Relaxed structures: Ia-3 Ho2O3(100) on P63mc GaN(11-20)

1 cell of Ho2O3(100) on 4 of GaN(11-20), with [010] along [0001]; the film is strained by +5.0% and −1.3% in the plane and −1.9% along its normal. The learned potential PET-MAD placed the film on the substrate, for up to three pairs of terminations. DFT then relaxed up to 6 Å on each side of the interface, with the rest of the substrate held and the rest of the film rigid, and the same atoms of each slab alone.

The interface (96 Ga, 64 Ho, 96 N and 96 O atoms), relaxed in r2SCAN+rVV10:
352
Lattice="10.3655 0 0 0 11.0241 0 0 0 56" pbc="T T F"
N 3.25 0.934 7.295
N 8.433 0.934 7.295
N 0.658 4.575 7.296
N 5.841 4.575 7.296
N 3.25 6.446 7.295
N 8.433 6.446 7.295
N 0.658 10.087 7.296
N 5.841 10.087 7.296
Ga 5.057 0.725 7.524
Ga 10.24 0.725 7.524
Ga 2.465 4.783 7.522
Ga 7.648 4.783 7.522
Ga 5.057 6.237 7.524
Ga 10.24 6.237 7.524
Ga 2.465 10.295 7.522
Ga 7.648 10.295 7.522
Ga 2.592 1.857 8.844
Ga 7.774 1.857 8.844
Ga 5.181 3.653 8.844
Ga 10.364 3.653 8.844
Ga 2.592 7.369 8.844
Ga 7.774 7.369 8.844
Ga 5.181 9.165 8.844
Ga 10.364 9.165 8.844
N 0.642 1.835 8.883
N 5.825 1.835 8.883
N 3.233 3.675 8.882
N 8.416 3.675 8.882
N 0.642 7.347 8.883
N 5.825 7.347 8.883
N 3.233 9.187 8.882
N 8.416 9.187 8.882
N 3.223 0.927 10.472
Ga 5.177 0.911 10.5
N 8.406 0.927 10.472
Ga 10.36 0.911 10.5
N 0.632 4.583 10.472
Ga 2.586 4.6 10.5
N 5.814 4.583 10.472
Ga 7.769 4.6 10.5
N 3.223 6.439 10.472
Ga 5.177 6.424 10.5
N 8.406 6.439 10.472
Ga 10.36 6.424 10.5
N 0.632 10.095 10.472
Ga 2.586 10.112 10.5
N 5.814 10.095 10.472
Ga 7.769 10.112 10.5
N 0.639 1.837 12.067
Ga 2.591 1.837 12.067
N 5.822 1.837 12.067
Ga 7.774 1.837 12.067
Ga 0 3.675 12.067
N 3.23 3.675 12.067
Ga 5.183 3.675 12.067
N 8.413 3.675 12.067
N 0.639 7.349 12.067
Ga 2.591 7.349 12.067
N 5.822 7.349 12.067
Ga 7.774 7.349 12.067
Ga 0 9.187 12.067
N 3.23 9.187 12.067
Ga 5.183 9.187 12.067
N 8.413 9.187 12.067
Ga 0 0.919 13.658
N 3.23 0.919 13.658
Ga 5.183 0.919 13.658
N 8.413 0.919 13.658
N 0.639 4.593 13.658
Ga 2.591 4.593 13.658
N 5.822 4.593 13.658
Ga 7.774 4.593 13.658
Ga 0 6.431 13.658
N 3.23 6.431 13.658
Ga 5.183 6.431 13.658
N 8.413 6.431 13.658
N 0.639 10.105 13.658
Ga 2.591 10.105 13.658
N 5.822 10.105 13.658
Ga 7.774 10.105 13.658
N 0.639 1.837 15.249
Ga 2.591 1.837 15.249
N 5.822 1.837 15.249
Ga 7.774 1.837 15.249
Ga 0 3.675 15.249
N 3.23 3.675 15.249
Ga 5.183 3.675 15.249
N 8.413 3.675 15.249
N 0.639 7.349 15.249
Ga 2.591 7.349 15.249
N 5.822 7.349 15.249
Ga 7.774 7.349 15.249
Ga 0 9.187 15.249
N 3.23 9.187 15.249
Ga 5.183 9.187 15.249
N 8.413 9.187 15.249
Ga 0 0.919 16.84
N 3.23 0.919 16.84
Ga 5.183 0.919 16.84
N 8.413 0.919 16.84
N 0.639 4.593 16.84
Ga 2.591 4.593 16.84
N 5.822 4.593 16.84
Ga 7.774 4.593 16.84
Ga 0 6.431 16.84
N 3.23 6.431 16.84
Ga 5.183 6.431 16.84
N 8.413 6.431 16.84
N 0.639 10.105 16.84
Ga 2.591 10.105 16.84
N 5.822 10.105 16.84
Ga 7.774 10.105 16.84
N 0.639 1.837 18.431
Ga 2.591 1.837 18.431
N 5.822 1.837 18.431
Ga 7.774 1.837 18.431
Ga 0 3.675 18.431
N 3.23 3.675 18.431
Ga 5.183 3.675 18.431
N 8.413 3.675 18.431
N 0.639 7.349 18.431
Ga 2.591 7.349 18.431
N 5.822 7.349 18.431
Ga 7.774 7.349 18.431
Ga 0 9.187 18.431
N 3.23 9.187 18.431
Ga 5.183 9.187 18.431
N 8.413 9.187 18.431
N 3.233 0.916 20.014
Ga 5.188 0.921 20.022
N 8.412 0.914 20.011
Ga 10.359 0.926 20.03
N 0.643 4.596 20.007
Ga 2.59 4.588 20.035
N 5.821 4.598 20.014
Ga 7.774 4.586 20.024
Ga 0.002 6.426 20.022
N 3.229 6.428 20.023
Ga 5.182 6.428 20.019
N 8.415 6.426 20.015
N 0.638 10.11 20.02
Ga 2.59 10.108 20.021
N 5.822 10.104 20.02
Ga 7.777 10.107 20.029
N 0.643 1.833 21.617
Ga 2.589 1.85 21.581
N 5.821 1.831 21.596
Ga 7.778 1.839 21.614
N 3.237 3.686 21.639
Ga 5.192 3.666 21.592
N 8.41 3.676 21.592
Ga 10.357 3.67 21.596
N 5.806 7.34 21.611
Ga 7.762 7.337 21.585
N 0.631 7.358 21.618
Ga 2.581 7.358 21.586
N 3.217 9.198 21.62
Ga 5.175 9.182 21.59
N 8.399 9.178 21.631
Ga 10.35 9.195 21.589
N 0.654 4.591 23.145
N 3.258 0.922 23.183
Ga 5.225 0.928 23.248
N 8.417 0.91 23.171
N 5.836 4.604 23.196
Ga 0.004 6.389 23.214
N 3.215 6.428 23.22
Ga 5.168 6.401 23.234
N 8.422 6.399 23.197
N 0.624 10.142 23.213
Ga 2.578 10.144 23.239
N 5.818 10.108 23.205
Ga 7.762 10.149 23.239
Ga 10.337 0.967 23.261
Ga 7.802 4.526 23.271
Ga 2.575 4.603 23.27
Ga 7.6 7.471 24.521
Ga 2.537 2.007 24.552
Ga 5.159 3.469 24.574
Ga 2.456 7.547 24.556
Ga 5.027 9.019 24.562
Ga 10.195 9.073 24.553
N 5.869 1.808 24.782
N 0.717 1.862 24.812
Ga 7.769 1.861 24.832
N 8.451 3.63 24.771
Ga 10.32 3.702 24.777
N 0.611 7.404 24.793
N 5.801 7.351 24.773
N 3.216 9.21 24.796
N 8.359 9.157 24.847
N 3.317 3.692 24.868
O 0.807 4.787 25.963
O 8.546 0.79 26.091
Ho 0.104 1.186 27.017
Ho 10.303 6.49 26.969
Ho 2.588 4.275 27.167
Ho 7.882 9.96 27.18
O 9.53 8.418 27.814
O 4.069 5.719 27.943
O 6.319 0.237 28.028
O 0.962 2.84 28.024
O 8.886 5.479 28.145
O 1.506 10.983 28.055
O 1.36 5.813 28.446
O 6.705 8.517 28.429
O 3.759 2.955 28.48
O 9.099 0.195 28.599
Ho 7.481 1.424 29.394
Ho 2.364 1.543 29.386
Ho 10.336 4.293 29.421
Ho 5.069 4.408 29.369
Ho 2.991 6.932 29.402
Ho 8.064 7.109 29.36
Ho 0.151 9.75 29.358
Ho 5.401 9.921 29.401
O 3.935 0.307 30.41
O 9.039 2.764 30.367
O 6.516 5.853 30.388
O 1.438 8.228 30.38
O 6.223 2.874 30.653
O 3.717 5.424 30.749
O 4.232 8.359 30.664
O 8.958 8.681 30.733
O 1.508 3.181 30.761
O 6.744 10.955 30.776
O 1.114 0.19 30.895
O 9.353 5.718 30.917
Ho 7.791 4.301 31.593
Ho 2.667 9.799 31.603
Ho 0.048 1.885 31.941
Ho 0.041 7.4 31.949
Ho 5.219 1.216 31.969
Ho 5.242 6.73 31.973
Ho 2.601 4.281 32.328
Ho 7.868 9.798 32.319
O 9.397 0.223 33.068
O 4.218 2.869 33.067
O 1.063 5.734 33.066
O 6.246 8.383 33.068
O 8.929 3.183 33.193
O 6.716 5.423 33.194
O 1.535 8.691 33.195
O 3.743 10.937 33.195
O 6.563 0.314 33.557
O 1.381 2.783 33.554
O 3.899 5.821 33.554
O 9.082 8.291 33.557
Ho 2.966 1.551 34.534
Ho 8.15 1.552 34.537
Ho 0.049 4.302 34.536
Ho 5.233 4.301 34.535
Ho 2.314 7.053 34.533
Ho 7.495 7.053 34.537
Ho 0.048 9.815 34.534
Ho 5.231 9.816 34.536
O 1.382 0.314 35.514
O 6.564 2.782 35.517
O 9.081 5.823 35.517
O 3.898 8.292 35.516
O 3.747 3.182 35.877
O 1.533 5.424 35.878
O 6.716 8.692 35.875
O 8.929 10.936 35.876
O 4.216 0.222 36.003
O 9.401 2.869 36.003
O 6.245 5.736 36.004
O 1.062 8.383 36.003
Ho 7.823 4.301 36.771
Ho 2.639 9.815 36.766
Ho 0.053 1.199 37.11
Ho 5.226 1.892 37.111
Ho 0.051 6.711 37.112
Ho 5.227 7.406 37.11
Ho 7.824 9.813 37.45
Ho 2.641 4.303 37.455
O 6.245 0.222 38.217
O 1.064 2.871 38.218
O 4.214 5.735 38.219
O 9.401 8.381 38.218
O 6.718 3.179 38.346
O 8.925 5.425 38.346
O 3.746 8.696 38.344
O 1.533 10.935 38.344
O 9.082 0.309 38.704
O 3.899 2.779 38.708
O 1.381 5.826 38.707
O 6.563 8.295 38.704
Ho 2.312 1.541 39.688
Ho 7.497 1.54 39.684
Ho 0.048 4.304 39.687
Ho 5.231 4.303 39.685
Ho 2.967 7.064 39.688
Ho 8.149 7.063 39.685
Ho 0.05 9.813 39.686
Ho 5.232 9.814 39.687
O 3.899 0.311 40.668
O 9.08 2.78 40.666
O 6.565 5.826 40.665
O 1.382 8.294 40.667
O 1.534 3.18 41.026
O 3.746 5.424 41.027
O 8.93 8.694 41.028
O 6.715 10.936 41.028
O 1.062 0.223 41.155
O 6.245 2.871 41.154
O 9.398 5.734 41.154
O 4.219 8.381 41.154
Ho 7.822 4.303 41.917
Ho 2.64 9.813 41.922
Ho 5.208 1.212 42.298
Ho 0.067 1.864 42.289
Ho 5.255 6.722 42.298
Ho 0.028 7.374 42.29
Ho 2.618 4.294 42.645
Ho 7.846 9.807 42.648
O 4.182 2.891 43.395
O 6.281 8.405 43.396
O 8.906 3.156 43.498
O 6.711 5.426 43.53
O 1.554 8.667 43.499
O 3.754 10.938 43.532
O 9.428 0.212 43.613
O 1.039 5.724 43.613
O 6.609 0.343 43.877
O 1.347 2.755 43.871
O 3.857 5.853 43.877
O 9.117 8.269 43.873
Ho 8.159 1.643 44.861
Ho 10.249 4.187 44.925
Ho 5.143 4.353 44.903
Ho 2.308 7.155 44.86
Ho 0.215 9.7 44.928
Ho 5.324 9.867 44.907
Ho 2.895 1.508 44.961
Ho 7.569 7.02 44.961
O 6.512 2.8 45.796
O 3.955 8.313 45.798
O 1.488 0.116 45.877
O 8.98 5.629 45.873
O 3.715 3.185 46.242
O 6.753 8.697 46.243
O 9.276 2.814 46.304
O 1.19 8.321 46.306
O 4.337 0.229 46.443
O 6.13 5.741 46.437
Ho 7.709 4.157 47.144
Ho 2.757 9.666 47.149
Ho 5.136 2.114 47.398
Ho 5.33 7.624 47.397
O 6.457 3.227 48.561
O 4.001 8.722 48.565

The strained slab of Ia-3 Ho2O3(100) alone (64 Ho and 96 O atoms), relaxed in r2SCAN+rVV10:
160
Lattice="10.3655 0 0 0 11.0241 0 0 0 36" pbc="T T F"
O 1.26 5.396 6.681
O 9.156 10.908 6.681
Ho 0.103 0.983 7.83
Ho 10.313 6.495 7.83
Ho 2.478 4.438 8.077
Ho 7.938 9.95 8.077
O 0.909 2.867 8.765
O 9.508 8.379 8.766
O 6.371 0.26 8.888
O 4.045 5.772 8.887
O 8.895 5.423 8.956
O 1.522 10.935 8.957
O 3.74 2.971 9.348
O 6.677 8.483 9.348
O 9.114 0.28 9.416
O 1.302 5.792 9.415
Ho 2.346 1.573 10.222
Ho 8.071 7.086 10.223
Ho 7.461 1.43 10.327
Ho 10.292 4.241 10.272
Ho 5.025 4.411 10.255
Ho 2.955 6.943 10.326
Ho 0.124 9.753 10.273
Ho 5.392 9.922 10.257
O 3.911 0.326 11.276
O 9.013 2.743 11.28
O 6.505 5.839 11.276
O 1.404 8.255 11.281
O 6.203 2.869 11.548
O 4.213 8.381 11.549
O 1.486 3.171 11.621
O 8.93 8.684 11.623
O 3.696 5.432 11.658
O 6.721 10.943 11.66
O 1.082 0.196 11.778
O 9.334 5.708 11.777
Ho 7.77 4.304 12.482
Ho 2.646 9.816 12.485
Ho 0.035 1.881 12.834
Ho 0.014 7.394 12.835
Ho 5.187 1.215 12.854
Ho 5.23 6.729 12.853
Ho 2.575 4.28 13.209
Ho 7.841 9.793 13.213
O 9.374 0.223 13.958
O 4.195 2.869 13.957
O 1.04 5.734 13.956
O 6.223 8.384 13.958
O 8.906 3.184 14.083
O 6.693 5.423 14.084
O 1.512 8.692 14.085
O 3.72 10.938 14.085
O 6.54 0.315 14.447
O 1.358 2.783 14.444
O 3.876 5.821 14.444
O 9.059 8.291 14.447
Ho 2.943 1.552 15.425
Ho 8.127 1.553 15.427
Ho 0.026 4.303 15.426
Ho 5.21 4.301 15.425
Ho 2.291 7.053 15.423
Ho 7.472 7.054 15.427
Ho 0.025 9.815 15.424
Ho 5.208 9.816 15.426
O 1.359 0.314 16.404
O 6.541 2.782 16.407
O 9.058 5.823 16.407
O 3.875 8.292 16.406
O 3.724 3.182 16.767
O 1.51 5.425 16.768
O 6.693 8.693 16.765
O 8.906 10.937 16.766
O 4.193 0.222 16.893
O 9.379 2.869 16.893
O 6.222 5.736 16.895
O 1.04 8.384 16.893
Ho 7.8 4.302 17.661
Ho 2.616 9.816 17.656
Ho 0.031 1.199 18
Ho 5.204 1.893 18.001
Ho 0.028 6.712 18.002
Ho 5.204 7.406 18
Ho 2.618 4.304 18.345
Ho 7.801 9.814 18.34
O 6.222 0.222 19.107
O 1.041 2.872 19.109
O 4.191 5.735 19.109
O 9.378 8.381 19.108
O 6.695 3.179 19.236
O 8.902 5.426 19.236
O 3.723 8.696 19.234
O 1.51 10.935 19.234
O 9.059 0.309 19.595
O 3.877 2.779 19.598
O 1.358 5.827 19.598
O 6.54 8.295 19.594
Ho 2.289 1.541 20.578
Ho 7.474 1.541 20.574
Ho 0.025 4.304 20.577
Ho 5.208 4.303 20.575
Ho 2.945 7.065 20.578
Ho 8.126 7.064 20.575
Ho 0.027 9.813 20.576
Ho 5.209 9.815 20.577
O 3.876 0.311 21.558
O 9.057 2.78 21.557
O 6.542 5.826 21.555
O 1.359 8.294 21.558
O 1.511 3.181 21.916
O 3.724 5.425 21.917
O 8.907 8.694 21.918
O 6.692 10.937 21.918
O 1.039 0.224 22.045
O 6.222 2.872 22.044
O 9.376 5.734 22.044
O 4.196 8.381 22.044
Ho 7.799 4.304 22.807
Ho 2.618 9.814 22.812
Ho 5.186 1.213 23.188
Ho 0.044 1.864 23.179
Ho 5.233 6.723 23.188
Ho 0.005 7.374 23.18
Ho 2.595 4.294 23.536
Ho 7.823 9.807 23.539
O 4.159 2.892 24.285
O 6.259 8.405 24.286
O 8.883 3.157 24.388
O 6.688 5.426 24.421
O 1.532 8.667 24.39
O 3.731 10.938 24.422
O 9.405 0.213 24.503
O 1.016 5.724 24.503
O 6.586 0.343 24.767
O 1.325 2.756 24.761
O 3.834 5.853 24.767
O 9.094 8.269 24.763
Ho 8.136 1.643 25.751
Ho 10.227 4.187 25.815
Ho 5.12 4.353 25.793
Ho 2.285 7.156 25.75
Ho 0.192 9.7 25.818
Ho 5.301 9.867 25.797
Ho 2.873 1.508 25.851
Ho 7.546 7.02 25.851
O 6.489 2.8 26.686
O 3.932 8.314 26.688
O 1.465 0.116 26.767
O 8.957 5.63 26.763
O 3.692 3.186 27.132
O 6.731 8.697 27.133
O 9.253 2.814 27.194
O 1.167 8.322 27.196
O 4.314 0.23 27.333
O 6.107 5.742 27.328
Ho 7.686 4.157 28.034
Ho 2.734 9.667 28.039
Ho 5.114 2.115 28.288
Ho 5.307 7.624 28.287
O 6.434 3.228 29.452
O 3.978 8.723 29.455

The interface (96 Ga, 64 Ho, 96 N and 96 O atoms), relaxed in r2SCAN+rVV10:
352
Lattice="10.3655 0 0 0 11.0241 0 0 0 56" pbc="T T F"
N 3.25 0.934 7.249
N 8.433 0.934 7.249
N 0.658 4.575 7.249
N 5.841 4.575 7.249
N 3.25 6.446 7.249
N 8.433 6.446 7.249
N 0.658 10.087 7.249
N 5.841 10.087 7.249
Ga 5.057 0.725 7.477
Ga 10.24 0.725 7.477
Ga 2.465 4.783 7.475
Ga 7.648 4.783 7.475
Ga 5.057 6.237 7.477
Ga 10.24 6.237 7.477
Ga 2.465 10.295 7.475
Ga 7.648 10.295 7.475
N 0.642 1.835 8.836
N 5.825 1.835 8.836
Ga 2.592 1.857 8.797
Ga 7.774 1.857 8.797
N 3.233 3.675 8.836
Ga 5.181 3.653 8.797
N 8.416 3.675 8.836
Ga 10.364 3.653 8.797
N 0.642 7.347 8.836
N 5.825 7.347 8.836
Ga 2.592 7.369 8.797
Ga 7.774 7.369 8.797
N 3.233 9.187 8.836
Ga 5.181 9.165 8.797
N 8.416 9.187 8.836
Ga 10.364 9.165 8.797
N 3.223 0.927 10.425
N 8.406 0.927 10.425
N 0.632 4.583 10.425
N 5.814 4.583 10.425
N 3.223 6.439 10.425
N 8.406 6.439 10.425
N 0.632 10.095 10.425
N 5.814 10.095 10.425
Ga 5.177 0.911 10.453
Ga 10.36 0.911 10.453
Ga 2.586 4.6 10.453
Ga 7.769 4.6 10.453
Ga 5.177 6.424 10.453
Ga 10.36 6.424 10.453
Ga 2.586 10.112 10.453
Ga 7.769 10.112 10.453
N 0.639 1.837 12.02
Ga 2.591 1.837 12.02
N 5.822 1.837 12.02
Ga 7.774 1.837 12.02
Ga 0 3.675 12.02
N 3.23 3.675 12.02
Ga 5.183 3.675 12.02
N 8.413 3.675 12.02
N 0.639 7.349 12.02
Ga 2.591 7.349 12.02
N 5.822 7.349 12.02
Ga 7.774 7.349 12.02
Ga 0 9.187 12.02
N 3.23 9.187 12.02
Ga 5.183 9.187 12.02
N 8.413 9.187 12.02
Ga 0 0.919 13.611
N 3.23 0.919 13.611
Ga 5.183 0.919 13.611
N 8.413 0.919 13.611
N 0.639 4.593 13.611
Ga 2.591 4.593 13.611
N 5.822 4.593 13.611
Ga 7.774 4.593 13.611
Ga 0 6.431 13.611
N 3.23 6.431 13.611
Ga 5.183 6.431 13.611
N 8.413 6.431 13.611
N 0.639 10.105 13.611
Ga 2.591 10.105 13.611
N 5.822 10.105 13.611
Ga 7.774 10.105 13.611
N 0.639 1.837 15.202
Ga 2.591 1.837 15.202
N 5.822 1.837 15.202
Ga 7.774 1.837 15.202
Ga 0 3.675 15.202
N 3.23 3.675 15.202
Ga 5.183 3.675 15.202
N 8.413 3.675 15.202
N 0.639 7.349 15.202
Ga 2.591 7.349 15.202
N 5.822 7.349 15.202
Ga 7.774 7.349 15.202
Ga 0 9.187 15.202
N 3.23 9.187 15.202
Ga 5.183 9.187 15.202
N 8.413 9.187 15.202
Ga 0 0.919 16.794
N 3.23 0.919 16.794
Ga 5.183 0.919 16.794
N 8.413 0.919 16.794
N 0.639 4.593 16.794
Ga 2.591 4.593 16.794
N 5.822 4.593 16.794
Ga 7.774 4.593 16.794
Ga 0 6.431 16.794
N 3.23 6.431 16.794
Ga 5.183 6.431 16.794
N 8.413 6.431 16.794
N 0.639 10.105 16.794
Ga 2.591 10.105 16.794
N 5.822 10.105 16.794
Ga 7.774 10.105 16.794
N 0.639 1.837 18.385
Ga 2.591 1.837 18.385
N 5.822 1.837 18.385
Ga 7.774 1.837 18.385
Ga 0 3.675 18.385
N 3.23 3.675 18.385
Ga 5.183 3.675 18.385
N 8.413 3.675 18.385
N 0.639 7.349 18.385
Ga 2.591 7.349 18.385
N 5.822 7.349 18.385
Ga 7.774 7.349 18.385
Ga 0 9.187 18.385
N 3.23 9.187 18.385
Ga 5.183 9.187 18.385
N 8.413 9.187 18.385
Ga 0 0.919 19.975
N 3.227 0.912 19.971
Ga 5.181 0.915 19.965
N 8.416 0.912 19.971
N 0.639 4.601 19.965
Ga 2.594 4.595 19.97
N 5.824 4.596 19.952
Ga 7.769 4.587 19.992
N 3.234 6.434 19.973
Ga 5.192 6.428 19.981
N 8.412 6.426 19.982
Ga 10.361 6.434 19.975
N 0.639 10.106 19.98
Ga 2.591 10.103 19.983
N 5.818 10.103 19.974
Ga 7.771 10.1 19.977
N 5.819 1.828 21.529
Ga 7.765 1.846 21.539
Ga 2.591 1.851 21.54
N 3.227 3.682 21.543
Ga 5.186 3.671 21.545
Ga 10.357 3.679 21.532
Ga 2.583 7.356 21.539
N 0.637 1.839 21.567
N 8.412 3.683 21.6
N 0.627 7.343 21.569
Ga 7.769 7.341 21.563
N 5.821 7.354 21.572
N 3.218 9.197 21.593
Ga 5.176 9.183 21.554
N 8.403 9.184 21.569
Ga 10.354 9.181 21.553
N 8.432 0.898 23.144
N 0.674 4.621 23.127
N 5.818 4.595 23.081
N 3.26 6.446 23.149
Ga 0.007 0.906 23.172
N 3.222 0.916 23.158
Ga 5.174 0.945 23.168
Ga 2.645 4.605 23.185
Ga 5.214 6.399 23.193
N 8.403 6.409 23.208
Ga 10.355 6.425 23.202
N 0.637 10.113 23.178
Ga 2.579 10.135 23.208
N 5.804 10.123 23.162
Ga 7.758 10.114 23.191
Ga 7.727 4.584 23.262
Ga 7.606 1.948 24.512
Ga 2.566 2.07 24.543
Ga 10.317 3.548 24.484
Ga 2.472 7.511 24.498
Ga 7.634 7.521 24.572
Ga 10.221 9.01 24.552
Ga 5.064 9.098 24.588
N 0.705 1.84 24.735
N 5.812 1.862 24.658
N 3.274 3.731 24.726
N 0.672 7.364 24.726
N 8.414 9.19 24.73
Ga 5.165 3.646 24.765
N 8.505 3.585 24.798
N 5.79 7.399 24.775
N 3.208 9.227 24.833
O 6.131 4.754 25.8
Ho 0.041 1.475 26.981
Ho 5.155 6.262 27.007
Ho 7.675 4.019 27.192
Ho 2.654 9.444 27.301
O 0.861 10.747 27.692
O 4.29 8.086 27.773
O 9.273 5.341 27.945
O 1.401 2.62 27.959
O 6.244 2.652 28.007
O 3.754 5.206 28.085
O 8.982 2.442 28.185
O 7.097 10.258 28.277
O 6.546 5.528 28.445
O 1.487 8.173 28.531
O 3.71 10.796 28.48
Ho 7.371 1.141 29.224
Ho 0.067 3.996 29.261
Ho 5.361 9.481 29.253
Ho 2.379 1.247 29.384
Ho 5.155 3.919 29.369
Ho 8.195 6.591 29.422
Ho 2.899 6.726 29.411
Ho 0.096 9.584 29.455
O 1.323 5.486 30.343
O 9.087 0.073 30.376
O 3.854 2.438 30.38
O 6.59 7.894 30.359
O 6.66 2.863 30.744
O 8.927 5.07 30.722
O 9.391 8.061 30.671
O 3.756 8.344 30.706
O 1.505 10.644 30.684
O 1.041 2.562 30.79
O 6.197 10.922 30.841
O 4.143 5.401 30.89
Ho 7.779 9.519 31.549
Ho 2.603 3.979 31.619
Ho 5.231 1.578 31.948
Ho 5.211 7.089 31.923
Ho 0.017 0.917 31.952
Ho 0.04 6.377 31.957
Ho 7.773 3.959 32.285
Ho 2.66 9.488 32.261
O 9.374 2.558 33.047
O 6.224 5.422 33.047
O 1.038 8.068 33.047
O 4.193 10.932 33.046
O 3.72 2.866 33.175
O 1.513 5.112 33.174
O 6.692 8.382 33.173
O 8.905 10.621 33.173
O 6.539 2.465 33.537
O 9.057 5.513 33.536
O 3.875 7.982 33.533
O 1.356 11.019 33.533
Ho 2.941 1.227 34.512
Ho 8.126 1.228 34.517
Ho 0.025 3.99 34.515
Ho 5.207 3.989 34.514
Ho 2.29 6.75 34.514
Ho 7.471 6.751 34.516
Ho 0.022 9.499 34.514
Ho 5.206 9.501 34.515
O 1.358 2.466 35.495
O 3.873 5.512 35.494
O 9.056 7.98 35.496
O 6.539 11.021 35.496
O 8.905 2.867 35.854
O 6.692 5.111 35.855
O 1.508 8.38 35.856
O 3.723 10.623 35.857
O 4.193 2.558 35.983
O 1.04 5.421 35.983
O 6.22 8.068 35.982
O 9.376 10.934 35.984
Ho 2.616 3.99 36.746
Ho 7.798 9.5 36.75
Ho 5.205 0.886 37.091
Ho 0.029 1.58 37.089
Ho 5.202 6.397 37.089
Ho 0.029 7.091 37.091
Ho 7.797 3.988 37.429
Ho 2.615 9.502 37.434
O 6.22 2.556 38.197
O 9.376 5.42 38.197
O 4.192 8.07 38.198
O 1.041 10.934 38.198
O 1.51 2.87 38.324
O 3.722 5.109 38.324
O 8.903 8.378 38.325
O 6.696 10.624 38.325
O 3.875 0.001 38.687
O 9.057 2.47 38.684
O 6.539 5.507 38.684
O 1.356 7.977 38.688
Ho 2.288 1.239 39.667
Ho 7.472 1.238 39.664
Ho 0.024 3.989 39.666
Ho 5.205 3.987 39.665
Ho 2.943 6.74 39.667
Ho 8.124 6.739 39.663
Ho 0.024 9.501 39.664
Ho 5.207 9.502 39.666
O 9.056 0 40.644
O 3.874 2.468 40.647
O 1.357 5.509 40.647
O 6.54 7.979 40.646
O 6.691 2.868 41.007
O 8.905 5.111 41.008
O 3.722 8.379 41.005
O 1.509 10.623 41.006
O 1.037 2.555 41.133
O 4.194 5.422 41.135
O 9.376 8.07 41.133
O 6.222 10.933 41.133
Ho 2.615 3.988 41.901
Ho 7.799 9.502 41.896
Ho 10.34 0.905 42.261
Ho 5.209 1.53 42.251
Ho 0.036 6.41 42.276
Ho 5.201 7.083 42.267
Ho 2.621 9.509 42.573
Ho 7.827 3.962 42.656
O 1.087 8.096 43.345
O 9.42 2.581 43.417
O 4.19 10.919 43.442
O 1.479 5.153 43.529
O 6.672 8.385 43.489
O 8.885 10.65 43.477
O 3.768 2.851 43.565
O 6.197 5.394 43.588
O 1.365 0.04 43.813
O 6.521 2.325 43.805
O 9.009 5.62 43.828
O 3.907 7.983 43.874
Ho 2.833 1.218 44.833
Ho 2.321 6.78 44.839
Ho 5.26 3.83 44.867
Ho 7.426 6.881 44.852
Ho 0.065 9.581 44.867
Ho 8.191 1.333 45.036
Ho 10.169 4.077 45.016
Ho 5.166 9.463 44.965
O 1.48 2.713 45.741
O 3.764 5.269 45.7
O 8.26 3.392 45.828
O 9.098 7.968 45.792
O 6.554 0.082 46.228
O 1.494 8.336 46.176
O 9.348 10.852 46.246
O 6.318 8.163 46.278
O 3.738 10.776 46.288
O 0.901 5.419 46.624
O 4.369 2.643 46.669
Ho 2.576 4.046 46.894
Ho 7.987 9.389 47.113
Ho 5.038 0.81 47.392
Ho 0.103 7.355 47.39
O 9.114 8.412 48.582
